Relaxed crystal structures

Mg(VO)2(PO4)2 (C2/m), relaxed in r2SCAN+U:
{"group": "C2/m", "cell": {"a": 8.817, "b": 6.372, "c": 6.362, "beta": 101.23}, "sites": [["Mg", "2a", 0, 0, 0], ["V", "4i", 0.3273, 0, 0.7927], ["P", "4i", 0.2725, 0, 0.2645], ["O", "4i", 0.1446, 0, 0.7873], ["O", "4i", 0.3461, 0, 0.498], ["O", "4i", 0.4002, 0, 0.1266], ["O", "8j", 0.1585, 0.1854, 0.1968]]}

RbFe3V2O10 (R3), relaxed in r2SCAN+U:
{"group": "R3", "cell": {"a": 5.791, "c": 25.306}, "sites": [["Rb", "3a", 0, 0, 0.17], ["Fe", "9b", 0.3303, 0.0011, 0.0032], ["V", "3a", 0, 0, 0.4315], ["V", "3a", 0, 0, 0.5722], ["O", "3a", 0, 0, -0.0007], ["O", "3a", 0, 0, 0.3339], ["O", "3a", 0, 0, 0.677], ["O", "3a", 0, 0, 0.502], ["O", "9b", 0.2956, 0.9296, 0.0808], ["O", "9b", 0.3961, 0.0453, 0.9253]]}

PbFe4V2O12 (R3m), relaxed in r2SCAN+U:
{"group": "R3m", "cell": {"a": 6.668, "c": 18.906}, "sites": [["Pb", "3a", 0, 0, 0.5034], ["Fe", "3a", 0, 0, 0.0021], ["Fe", "9b", 0.4996, 0.5004, -0.0002], ["V", "3a", 0, 0, 0.1945], ["V", "3a", 0, 0, 0.8063], ["O", "3a", 0, 0, 0.107], ["O", "3a", 0, 0, 0.8956], ["O", "3a", 0, 0, 0.6477], ["O", "9b", 0.1677, 0.8323, 0.0067], ["O", "9b", 0.5287, 0.4713, 0.1043], ["O", "9b", 0.4724, 0.5276, 0.8953]]}

SrFe4V2O12 (R3m), relaxed in r2SCANh:
{"group": "R3m", "cell": {"a": 6.625, "c": 18.802}, "sites": [["Sr", "3a", 0, 0, 0.5023], ["Fe", "3a", 0, 0, 0.0025], ["Fe", "9b", 0.5, 0.5, -0.0005], ["V", "3a", 0, 0, 0.1947], ["V", "3a", 0, 0, 0.8062], ["O", "3a", 0, 0, 0.107], ["O", "3a", 0, 0, 0.8956], ["O", "3a", 0, 0, 0.6479], ["O", "9b", 0.168, 0.832, 0.0071], ["O", "9b", 0.5283, 0.4717, 0.1046], ["O", "9b", 0.4723, 0.5277, 0.8954]]}

SrFe4V2O12 (R-3), relaxed in r2SCAN+U:
{"group": "R-3", "cell": {"a": 5.06, "c": 29.69}, "sites": [["Sr", "3b", 0, 0, 0.5], ["Fe", "6c", 0, 0, 0.0693], ["Fe", "6c", 0, 0, 0.3436], ["V", "6c", 0, 0, 0.2445], ["O", "18f", 0.3635, 0.0321, 0.0385], ["O", "18f", 0.3391, 0.2879, 0.1125]]}
